Relaxed structures from a DFT study of interstitial H at the coherent twin boundary on (111) in GaSb (F-43m)

They can include metastable forms and reference structures, such as a clean host or a free molecule. Learned potentials proposed many of the starting structures, and made any amorphous part.

A guest at one site (Ga120HSb120, charge +1), relaxed in r2SCAN:
241
Lattice="13.009 -7.5107 0 0 15.0215 0 0 0 35.4334" pbc="T T T"
Sb 6.507 -3.755 2.635
Sb 10.84 -3.753 2.635
Sb 4.338 -0.072 2.587
Sb 8.688 -0.006 2.626
Sb 2.105 3.795 2.587
Sb 6.57 3.795 2.587
Sb 10.844 3.758 2.635
Sb 0.001 7.514 2.635
Sb 4.338 7.529 2.626
Sb 8.675 7.514 2.635
Sb 12.997 7.505 2.626
Sb 2.168 11.267 2.635
Ga 4.338 2.506 3.042
Ga 8.675 -5.005 3.525
Ga 12.993 -5.027 3.525
Ga 6.534 -1.254 3.525
Ga 10.852 -1.255 3.531
Ga 8.692 2.484 3.525
Ga 2.18 6.288 3.525
Ga 6.496 6.288 3.525
Ga 10.834 6.256 3.531
Ga 0.002 10.017 3.526
Ga 4.338 10.028 3.531
Ga 2.142 13.768 3.525
H 4.336 2.505 4.831
Sb 8.674 -5.005 6.178
Sb 12.997 -4.995 6.179
Sb 6.504 -1.267 6.179
Sb 10.841 -1.249 6.183
Sb 8.688 2.516 6.179
Sb 2.153 6.268 6.179
Sb 6.522 6.268 6.179
Sb 10.843 6.262 6.183
Sb 0.001 10.017 6.178
Sb 4.338 10.015 6.183
Sb 2.172 13.755 6.179
Sb 4.338 2.506 6.597
Ga 8.68 -2.507 7.079
Ga 13.004 -2.497 7.091
Ga 2.074 1.199 7.137
Ga 6.603 1.198 7.137
Ga 10.851 1.252 7.079
Ga 8.682 5.014 7.091
Ga 13.005 5.004 7.079
Ga 4.338 5.121 7.137
Ga 2.168 8.773 7.079
Ga 6.509 8.773 7.079
Ga 10.835 8.763 7.079
Ga 4.338 12.512 7.091
Sb 10.838 -6.258 9.749
Sb 8.676 -2.504 9.749
Sb 10.845 1.253 9.748
Sb 13.007 5.007 9.749
Sb 2.168 8.768 9.749
Sb 6.506 8.767 9.748
Sb 4.337 -2.502 9.757
Sb 2.15 1.243 9.797
Sb 6.523 1.243 9.797
Sb 0.001 5.009 9.757
Sb 4.337 5.03 9.797
Sb 8.673 5.009 9.757
Ga 8.673 -5.006 10.641
Ga 10.839 -1.249 10.643
Ga 10.843 6.262 10.642
Ga 0 10.016 10.641
Ga 4.336 10.013 10.643
Ga 12.991 -5 10.659
Ga 6.509 -1.269 10.659
Ga 4.336 2.505 10.65
Ga 8.691 2.511 10.659
Ga 2.154 6.273 10.659
Ga 6.519 6.273 10.659
Ga 2.164 13.752 10.659
Sb 8.674 -5.005 13.29
Sb 13.004 -5.003 13.303
Sb 6.508 -1.255 13.303
Sb 10.842 -1.249 13.291
Sb 4.338 2.506 13.298
Sb 8.68 2.507 13.303
Sb 2.165 6.266 13.303
Sb 6.51 6.266 13.303
Sb 10.843 6.262 13.291
Sb 0.001 10.017 13.29
Sb 4.338 10.016 13.291
Sb 2.168 13.766 13.303
Ga 10.836 -3.751 14.18
Ga -0.001 0.001 14.179
Ga 4.337 -0.002 14.177
Ga 8.675 0.001 14.179
Ga 13.005 0.005 14.18
Ga 2.166 3.759 14.177
Ga 6.508 3.759 14.177
Ga 10.847 3.76 14.18
Ga 4.337 7.515 14.179
Ga 8.679 7.516 14.18
Ga 2.169 11.262 14.18
Ga 6.506 11.262 14.18
Sb 6.506 -3.755 16.83
Sb 10.84 -3.752 16.83
Sb 0.001 0.002 16.829
Sb 4.338 0.002 16.828
Sb 8.674 0.002 16.829
Sb 2.169 3.758 16.828
Sb 6.506 3.758 16.828
Sb 10.844 3.759 16.83
Sb -0.001 7.514 16.83
Sb 4.338 7.513 16.829
Sb 8.676 7.514 16.83
Sb 2.169 11.266 16.83
Ga 10.842 -6.256 17.712
Ga 4.337 -2.503 17.709
Ga 8.672 -2.501 17.712
Ga 2.169 1.254 17.709
Ga 6.505 1.254 17.709
Ga 10.841 1.255 17.712
Ga 0 5.01 17.709
Ga 4.337 5.009 17.709
Ga 8.674 5.01 17.709
Ga 2.168 8.763 17.712
Ga 6.506 8.763 17.712
Ga 0.002 12.52 17.712
Sb 10.842 -6.256 20.363
Sb 4.337 -2.502 20.36
Sb 8.673 -2.501 20.363
Sb 2.169 1.254 20.361
Sb 6.505 1.254 20.361
Sb 10.842 1.254 20.363
Sb 0.001 5.009 20.36
Sb 4.337 5.009 20.361
Sb 8.674 5.009 20.36
Sb 2.169 8.764 20.363
Sb 6.506 8.764 20.363
Sb 0.002 12.52 20.363
Ga 8.673 -5.005 21.242
Ga 2.17 -1.25 21.242
Ga 6.504 -1.25 21.242
Ga 10.841 -1.25 21.241
Ga 0.001 2.506 21.242
Ga 4.337 2.505 21.242
Ga 8.673 2.506 21.242
Ga 2.168 6.26 21.242
Ga 6.505 6.26 21.242
Ga 10.841 6.261 21.241
Ga 0.001 10.016 21.242
Ga 4.337 10.016 21.241
Sb 8.674 -5.005 23.893
Sb 2.17 -1.25 23.893
Sb 6.505 -1.25 23.893
Sb 10.842 -1.25 23.893
Sb 0.002 2.506 23.893
Sb 4.338 2.506 23.893
Sb 8.674 2.506 23.893
Sb 2.169 6.261 23.893
Sb 6.506 6.261 23.893
Sb 10.842 6.261 23.893
Sb 0.001 10.016 23.893
Sb 4.338 10.017 23.893
Ga 6.505 -3.754 24.777
Ga 10.841 -3.754 24.777
Ga 0.001 0.002 24.775
Ga 4.337 0.002 24.778
Ga 8.673 0.002 24.775
Ga 2.169 3.757 24.778
Ga 6.505 3.757 24.778
Ga 10.842 3.757 24.777
Ga 0 7.513 24.777
Ga 4.337 7.512 24.775
Ga 8.673 7.513 24.777
Ga 2.169 11.268 24.777
Sb 6.506 -3.753 27.449
Sb 10.842 -3.752 27.449
Sb 0.003 0.003 27.446
Sb 4.338 0.002 27.45
Sb 8.673 0.003 27.446
Sb 2.17 3.758 27.45
Sb 6.507 3.758 27.45
Sb 10.843 3.758 27.449
Sb 0.001 7.514 27.449
Sb 4.338 7.512 27.446
Sb 8.675 7.514 27.449
Sb 2.17 11.268 27.449
Ga 8.675 -5.004 28.332
Ga 2.17 -1.249 28.33
Ga 6.508 -1.249 28.33
Ga 10.841 -1.248 28.329
Ga 0.002 2.506 28.33
Ga 4.339 2.507 28.331
Ga 8.676 2.506 28.33
Ga 2.171 6.263 28.33
Ga 6.507 6.263 28.33
Ga 10.846 6.263 28.329
Ga 0.003 10.017 28.332
Ga 4.339 10.015 28.329
Sb 8.674 -5.005 30.985
Sb 2.168 -1.252 30.983
Sb 6.507 -1.252 30.983
Sb 10.837 -1.247 30.981
Sb -0.001 2.506 30.983
Sb 4.338 2.506 30.984
Sb 8.676 2.506 30.983
Sb 2.168 6.263 30.983
Sb 6.507 6.263 30.983
Sb 10.847 6.264 30.981
Sb 0.001 10.017 30.985
Sb 4.338 10.01 30.981
Ga 8.68 5.013 31.85
Ga 10.842 -6.256 31.866
Ga 8.674 -2.502 31.866
Ga 13.005 -2.498 31.85
Ga 2.168 1.253 31.857
Ga 6.508 1.253 31.857
Ga 10.844 1.255 31.866
Ga 4.338 5.012 31.857
Ga 2.169 8.766 31.866
Ga 6.508 8.766 31.866
Ga 0.002 12.519 31.866
Ga 4.338 12.514 31.85
Sb 10.84 -6.256 34.524
Sb 8.675 -2.504 34.524
Sb 12.993 -2.491 34.505
Sb 2.164 1.251 34.515
Sb 6.511 1.251 34.515
Sb 10.844 1.255 34.524
Sb 4.338 5.016 34.515
Sb 8.691 5.019 34.505
Sb 2.168 8.766 34.524
Sb 6.508 8.766 34.524
Sb 0.001 12.518 34.524
Sb 4.338 12.5 34.505
Ga 6.509 -3.753 35.409
Ga 10.842 -3.755 35.409
Ga 4.338 -0.017 35.357
Ga 8.679 0 35.401
Ga 2.154 3.768 35.357
Ga 6.523 3.768 35.357
Ga 10.844 3.756 35.409
Ga 0.003 7.515 35.409
Ga 4.338 7.519 35.401
Ga 8.674 7.515 35.409
Ga 13.006 7.511 35.401
Ga 2.168 11.269 35.409

A guest at one site (Ga120HSb120, charge +1), relaxed in r2SCAN:
241
Lattice="13.009 -7.5107 0 0 15.0215 0 0 0 35.4334" pbc="T T T"
Sb 6.511 -3.756 2.63
Sb 10.851 -3.759 2.639
Sb 0.006 -0.003 2.632
Sb 4.346 -0.003 2.624
Sb 8.679 -0.001 2.63
Sb 2.177 3.756 2.632
Sb 6.522 3.759 2.619
Sb 10.849 3.755 2.631
Sb 0.005 7.51 2.631
Sb 4.343 7.507 2.631
Sb 8.678 7.511 2.631
Sb 2.176 11.253 2.619
Ga 8.678 -5.007 3.51
Ga 6.512 -1.253 3.51
Ga 10.847 -1.252 3.51
Ga 0.014 2.499 3.517
Ga 4.356 2.507 3.485
Ga 8.683 2.503 3.509
Ga 2.173 6.26 3.512
Ga 6.512 6.258 3.51
Ga 10.846 6.259 3.512
Ga 0.007 10.013 3.51
Ga 4.345 10.011 3.509
Ga 2.178 13.756 3.485
Sb 4.372 2.514 6.139
Sb 2.179 13.736 6.138
Sb 8.672 -5.003 6.167
Sb 6.51 -1.253 6.168
Sb 10.838 -1.25 6.166
Sb 0.006 2.503 6.188
Sb 8.685 2.505 6.166
Sb 2.173 6.262 6.17
Sb 6.512 6.257 6.167
Sb 10.842 6.257 6.17
Sb 0.007 10.012 6.168
Sb 4.343 10.007 6.165
Ga 2.204 1.234 6.942
Ga 0 5.016 7.044
Ga 4.341 5.01 7.05
Ga 10.836 8.763 7.044
Ga 0.003 12.517 7.05
Ga 8.675 -2.502 7.061
Ga 6.524 1.25 7.053
Ga 10.85 1.254 7.058
Ga 8.676 5.005 7.061
Ga 2.175 8.765 7.061
Ga 6.51 8.759 7.058
Ga 4.35 12.507 7.053
Sb 2.507 1.059 9.611
Sb 8.669 -2.499 9.735
Sb 12.993 -2.415 9.723
Sb 6.551 1.247 9.731
Sb 10.844 1.274 9.733
Sb 4.339 5.021 9.726
Sb 8.672 5.012 9.735
Sb 13 5.002 9.726
Sb 10.758 8.735 9.723
Sb 2.165 8.764 9.735
Sb 6.488 8.752 9.732
Sb 4.367 12.483 9.731
H 1.062 1.889 10.187
Ga 6.508 -1.252 10.641
Ga 10.805 -1.21 10.646
Ga 8.693 2.521 10.642
Ga 6.509 6.26 10.64
Ga 0.003 10.013 10.64
Ga 4.334 9.99 10.642
Ga 8.619 10.027 10.645
Ga 4.447 2.552 10.668
Ga 10.84 6.24 10.655
Ga 2.185 6.272 10.656
Ga 2.184 13.652 10.668
Ga 12.605 -4.772 10.791
Sb 2.17 -1.249 13.304
Sb 6.506 -1.25 13.289
Sb 10.833 -1.238 13.294
Sb 4.337 2.505 13.305
Sb 8.667 2.509 13.29
Sb 13.004 2.511 13.288
Sb 2.166 6.279 13.297
Sb 6.498 6.264 13.288
Sb 10.825 6.256 13.297
Sb 4.331 10.02 13.29
Sb 8.659 10.019 13.294
Sb 12.988 -4.993 13.369
Ga 6.494 -3.75 14.183
Ga 10.8 -3.73 14.211
Ga 4.343 -0.002 14.182
Ga 8.664 0.01 14.183
Ga 13 0.011 14.181
Ga 2.179 3.784 14.18
Ga 6.506 3.767 14.185
Ga 10.834 3.752 14.183
Ga 4.338 7.521 14.184
Ga 8.66 7.516 14.181
Ga 12.992 7.49 14.18
Ga 2.161 11.263 14.185
Sb 13.006 -7.507 16.831
Sb 6.498 -3.751 16.832
Sb 4.335 0.004 16.832
Sb 8.668 0.007 16.832
Sb 13.005 0.007 16.831
Sb 2.166 3.76 16.831
Sb 6.502 3.761 16.834
Sb 10.837 3.759 16.832
Sb 4.334 7.516 16.832
Sb 8.667 7.515 16.831
Sb 2.164 11.27 16.833
Sb 10.827 -3.745 16.853
Ga 4.331 -2.5 17.718
Ga 8.657 -2.493 17.726
Ga 13.006 -2.496 17.716
Ga 2.166 1.255 17.714
Ga 6.501 1.258 17.718
Ga 10.836 1.256 17.718
Ga 4.334 5.013 17.717
Ga 8.67 5.011 17.717
Ga 13.004 5.009 17.717
Ga 2.165 8.766 17.717
Ga 6.501 8.768 17.718
Ga 10.835 8.764 17.716
Sb 10.839 -6.256 20.366
Sb 4.334 -2.499 20.368
Sb 8.667 -2.498 20.374
Sb 2.166 1.256 20.365
Sb 6.502 1.256 20.368
Sb 10.839 1.256 20.368
Sb -0.001 5.011 20.366
Sb 4.334 5.011 20.367
Sb 8.671 5.011 20.367
Sb 13.007 5.011 20.367
Sb 2.166 8.766 20.367
Sb 6.502 8.766 20.368
Ga 8.67 -5.004 21.25
Ga 13.006 -5.004 21.248
Ga 2.165 -1.248 21.249
Ga 10.839 -1.248 21.25
Ga 4.334 2.507 21.249
Ga 8.67 2.507 21.25
Ga 13.007 2.507 21.25
Ga 6.502 6.262 21.25
Ga 4.334 10.018 21.25
Ga 6.499 -1.247 21.254
Ga 2.166 6.263 21.251
Ga 10.838 6.262 21.251
Sb 8.673 -5.005 23.9
Sb 2.168 -1.249 23.899
Sb 6.503 -1.248 23.902
Sb 10.841 -1.249 23.9
Sb 0 2.506 23.898
Sb 4.336 2.506 23.899
Sb 8.672 2.506 23.9
Sb 2.168 6.262 23.9
Sb 6.504 6.261 23.899
Sb 10.841 6.262 23.9
Sb 0 10.017 23.899
Sb 4.336 10.017 23.9
Ga 6.504 -3.754 24.786
Ga 10.84 -3.753 24.786
Ga 0 0.003 24.785
Ga 4.335 0.003 24.788
Ga 8.672 0.002 24.786
Ga 2.167 3.757 24.785
Ga 6.504 3.757 24.786
Ga 10.84 3.758 24.786
Ga -0.001 7.513 24.786
Ga 4.336 7.513 24.786
Ga 8.672 7.513 24.786
Ga 2.168 11.269 24.786
Sb 6.507 -3.754 27.456
Sb 10.843 -3.754 27.456
Sb 0.003 0.002 27.455
Sb 4.339 0.002 27.457
Sb 8.676 0.002 27.456
Sb 2.171 3.757 27.455
Sb 6.507 3.757 27.456
Sb 10.844 3.757 27.456
Sb 0.003 7.513 27.456
Sb 4.339 7.512 27.456
Sb 8.675 7.513 27.456
Sb 2.171 11.268 27.456
Ga 8.676 -5.005 28.341
Ga 6.509 -1.25 28.341
Ga 2.171 -1.25 28.341
Ga 10.844 -1.25 28.341
Ga 0.003 2.506 28.341
Ga 4.34 2.506 28.341
Ga 8.676 2.506 28.34
Ga 2.171 6.26 28.339
Ga 6.508 6.261 28.341
Ga 10.845 6.262 28.339
Ga 0.003 10.017 28.341
Ga 4.34 10.016 28.34
Sb 8.676 -5.007 30.993
Sb 2.172 -1.251 30.992
Sb 6.51 -1.252 30.992
Sb 10.845 -1.251 30.993
Sb 0.004 2.504 30.992
Sb 4.34 2.504 30.992
Sb 8.677 2.504 30.991
Sb 2.172 6.258 30.99
Sb 6.508 6.259 30.992
Sb 10.846 6.26 30.99
Sb 0.004 10.015 30.992
Sb 4.34 10.014 30.991
Ga 10.845 -6.258 31.871
Ga 4.342 -2.504 31.869
Ga 8.679 -2.504 31.874
Ga 2.172 1.252 31.871
Ga 6.51 1.252 31.869
Ga 10.846 1.253 31.872
Ga 0.004 5.008 31.871
Ga 4.34 5.007 31.871
Ga 8.679 5.009 31.868
Ga 2.173 8.761 31.868
Ga 6.509 8.763 31.872
Ga 0.005 12.519 31.871
Sb 10.846 -6.259 34.528
Sb 4.343 -2.505 34.524
Sb 8.68 -2.505 34.531
Sb 2.174 1.251 34.527
Sb 6.512 1.251 34.524
Sb 10.846 1.252 34.528
Sb 0.005 5.007 34.528
Sb 4.341 5.006 34.527
Sb 8.681 5.009 34.523
Sb 2.173 8.758 34.523
Sb 6.509 8.762 34.528
Sb 0.006 12.518 34.527
Ga 6.511 -3.756 35.406
Ga 10.85 -3.757 35.412
Ga 0.006 0.001 35.407
Ga 4.344 -0.001 35.401
Ga 8.679 0 35.406
Ga 2.173 3.755 35.407
Ga 6.515 3.757 35.398
Ga 10.848 3.756 35.407
Ga 0.006 7.51 35.407
Ga 4.342 7.509 35.407
Ga 8.679 7.511 35.407
Ga 2.175 11.261 35.398

A guest at one site (Ga120HSb120, charge +1), relaxed in r2SCAN:
241
Lattice="13.009 -7.5107 0 0 15.0215 0 0 0 35.4334" pbc="T T T"
Sb 6.51 -3.758 2.63
Sb 10.845 -3.755 2.632
Sb 0.005 0 2.633
Sb 4.341 0 2.633
Sb 8.678 0 2.631
Sb 2.173 3.756 2.633
Sb 6.509 3.756 2.633
Sb 10.848 3.757 2.63
Sb 0.005 7.511 2.632
Sb 4.341 7.511 2.633
Sb 8.678 7.511 2.633
Sb 2.173 11.266 2.633
Ga 8.678 -5.008 3.512
Ga 2.174 -1.251 3.512
Ga 6.51 -1.255 3.506
Ga 10.846 -1.251 3.51
Ga 0.005 2.504 3.51
Ga 4.342 2.504 3.512
Ga 8.681 2.505 3.506
Ga 2.173 6.26 3.51
Ga 6.51 6.259 3.512
Ga 10.847 6.259 3.512
Ga 0.006 10.015 3.512
Ga 4.342 10.014 3.512
Sb 8.679 -5.009 6.168
Sb 2.173 -1.254 6.168
Sb 6.512 -1.261 6.16
Sb 10.845 -1.252 6.166
Sb 0.004 2.503 6.167
Sb 4.344 2.502 6.17
Sb 8.687 2.506 6.16
Sb 2.173 6.26 6.167
Sb 6.511 6.259 6.168
Sb 10.847 6.258 6.168
Sb 0.007 10.014 6.168
Sb 4.343 10.013 6.168
Ga 6.523 1.245 7.024
Ga 2.173 1.251 7.046
Ga 0.005 5.008 7.045
Ga 4.342 5.009 7.047
Ga 10.847 -6.26 7.053
Ga 4.342 -2.505 7.051
Ga 8.681 -2.506 7.052
Ga 10.85 1.251 7.052
Ga 8.68 5.008 7.051
Ga 2.175 8.763 7.053
Ga 6.511 8.762 7.053
Ga 0.006 12.517 7.054
Sb 8.681 -2.51 9.728
Sb 13.001 -2.497 9.723
Sb 2.161 1.238 9.727
Sb 6.545 1.23 9.7
Sb 10.851 1.251 9.728
Sb 4.346 5.023 9.727
Sb 8.684 5.008 9.728
Sb 2.176 8.763 9.73
Sb 6.511 8.763 9.729
Sb 10.846 8.758 9.729
Sb 0.005 12.514 9.729
Sb 4.343 12.511 9.728
Ga 4.358 2.492 10.499
Ga 8.679 -5.011 10.62
Ga 6.511 -1.267 10.615
Ga 10.836 -1.248 10.623
Ga 0 2.515 10.601
Ga 8.69 2.508 10.615
Ga 2.159 6.254 10.601
Ga 6.521 6.261 10.616
Ga 10.851 6.257 10.622
Ga 0.007 10.012 10.62
Ga 4.343 10.009 10.622
Ga 2.176 13.756 10.616
Sb 4.681 2.307 13.137
Sb 12.933 -5.032 13.26
Sb 6.539 -1.289 13.271
Sb 10.84 -1.249 13.276
Sb 8.725 2.497 13.271
Sb 2.153 6.341 13.26
Sb 6.509 6.274 13.27
Sb 10.842 6.262 13.275
Sb 0.007 10.035 13.273
Sb 4.337 10.015 13.276
Sb 8.661 10.002 13.273
Sb 2.16 13.763 13.27
H 3.238 3.138 13.733
Ga 10.794 -3.745 14.18
Ga 4.356 -0.118 14.2
Ga 8.679 -0.002 14.178
Ga 12.977 0.039 14.18
Ga 6.619 3.801 14.2
Ga 10.867 3.771 14.179
Ga 4.351 7.523 14.19
Ga 8.68 7.51 14.177
Ga 13.008 7.495 14.19
Ga 6.507 11.24 14.179
Ga 2.175 11.263 14.177
Ga 1.782 3.981 14.329
Sb 6.5 -3.75 16.829
Sb 10.829 -3.751 16.831
Sb 4.339 0.004 16.84
Sb 8.675 0.002 16.828
Sb 13.002 0.012 16.831
Sb 6.504 3.756 16.841
Sb 10.836 3.761 16.829
Sb 4.334 7.529 16.835
Sb 8.668 7.516 16.828
Sb 12.994 7.508 16.835
Sb 2.163 11.272 16.827
Sb 2.147 3.77 16.91
Ga 10.83 -6.253 17.721
Ga 8.663 -2.499 17.721
Ga 2.153 1.232 17.72
Ga 6.512 1.249 17.721
Ga 10.834 1.261 17.721
Ga 4.347 5.034 17.72
Ga 8.673 5.017 17.722
Ga 13.003 5.004 17.722
Ga 2.159 8.772 17.721
Ga 6.506 8.772 17.722
Ga 4.33 12.515 17.722
Ga 12.968 -2.478 17.751
Sb 10.836 -6.255 20.371
Sb 4.333 -2.499 20.371
Sb 8.667 -2.499 20.371
Sb 12.995 -2.493 20.393
Sb 2.166 1.255 20.371
Sb 6.503 1.255 20.371
Sb 10.836 1.258 20.371
Sb 4.335 5.012 20.371
Sb 8.67 5.012 20.371
Sb 13.006 5.011 20.371
Sb 2.165 8.769 20.371
Sb 6.502 8.768 20.371
Ga 8.669 -5.002 21.256
Ga 13.003 -5.005 21.255
Ga 2.164 -1.25 21.256
Ga 6.5 -1.249 21.256
Ga 10.825 -1.241 21.265
Ga 4.334 2.507 21.253
Ga 8.669 2.509 21.256
Ga 13.004 2.508 21.257
Ga 2.166 6.266 21.255
Ga 6.503 6.265 21.256
Ga 10.838 6.263 21.255
Ga 4.333 10.018 21.255
Sb 8.67 -5.003 23.905
Sb 13.007 -5.004 23.904
Sb 2.166 -1.247 23.904
Sb 6.502 -1.247 23.904
Sb 10.835 -1.246 23.911
Sb 4.334 2.508 23.902
Sb 8.67 2.508 23.904
Sb 13.007 2.508 23.905
Sb 2.167 6.263 23.904
Sb 6.502 6.263 23.904
Sb 10.839 6.263 23.904
Sb 4.334 10.019 23.904
Ga 13.006 -7.508 24.792
Ga 6.502 -3.751 24.792
Ga 10.838 -3.752 24.792
Ga 4.333 0.004 24.791
Ga 8.667 0.006 24.796
Ga 13.007 0.004 24.792
Ga 2.166 3.759 24.79
Ga 6.502 3.759 24.791
Ga 10.838 3.759 24.792
Ga 4.334 7.515 24.792
Ga 8.67 7.514 24.791
Ga 2.166 11.27 24.791
Sb 6.505 -3.752 27.46
Sb 10.841 -3.752 27.46
Sb 0 0.003 27.461
Sb 4.336 0.004 27.46
Sb 8.672 0.004 27.463
Sb 2.168 3.759 27.459
Sb 6.504 3.759 27.46
Sb 10.841 3.759 27.46
Sb 0.001 7.514 27.46
Sb 4.337 7.515 27.461
Sb 8.673 7.514 27.46
Sb 2.169 11.27 27.46
Ga 8.674 -5.003 28.345
Ga 2.169 -1.248 28.345
Ga 6.504 -1.248 28.347
Ga 10.842 -1.248 28.345
Ga 0.001 2.507 28.346
Ga 4.337 2.508 28.346
Ga 8.673 2.508 28.347
Ga 2.169 6.263 28.346
Ga 6.505 6.263 28.345
Ga 10.842 6.263 28.346
Ga 0.001 10.018 28.346
Ga 4.337 10.019 28.346
Sb 8.674 -5.005 30.996
Sb 2.17 -1.249 30.995
Sb 6.505 -1.25 30.996
Sb 10.842 -1.25 30.996
Sb 0.001 2.506 30.996
Sb 4.337 2.506 30.996
Sb 8.674 2.506 30.996
Sb 2.169 6.261 30.996
Sb 6.506 6.261 30.995
Sb 10.842 6.261 30.996
Sb 0.001 10.017 30.996
Sb 4.338 10.017 30.996
Ga 10.843 -6.257 31.876
Ga 4.338 -2.501 31.876
Ga 8.675 -2.501 31.875
Ga 2.17 1.254 31.876
Ga 6.506 1.254 31.876
Ga 10.843 1.254 31.875
Ga 0.002 5.01 31.876
Ga 4.338 5.01 31.876
Ga 8.675 5.01 31.876
Ga 2.17 8.765 31.876
Ga 6.506 8.764 31.875
Ga 0.002 12.521 31.875
Sb 10.844 -6.258 34.53
Sb 4.34 -2.502 34.531
Sb 8.676 -2.503 34.529
Sb 2.171 1.253 34.53
Sb 6.507 1.253 34.53
Sb 10.844 1.253 34.53
Sb 0.003 5.008 34.531
Sb 4.339 5.008 34.53
Sb 8.676 5.008 34.531
Sb 2.171 8.764 34.53
Sb 6.508 8.763 34.529
Sb 0.004 12.52 34.529
Ga 6.509 -3.755 35.408
Ga 10.845 -3.754 35.41
Ga 0.004 0.001 35.41
Ga 4.34 0.002 35.41
Ga 8.677 0.001 35.409
Ga 2.172 3.757 35.41
Ga 6.508 3.757 35.41
Ga 10.846 3.757 35.408
Ga 0.004 7.512 35.41
Ga 4.34 7.512 35.41
Ga 8.677 7.512 35.41
Ga 2.172 11.268 35.41
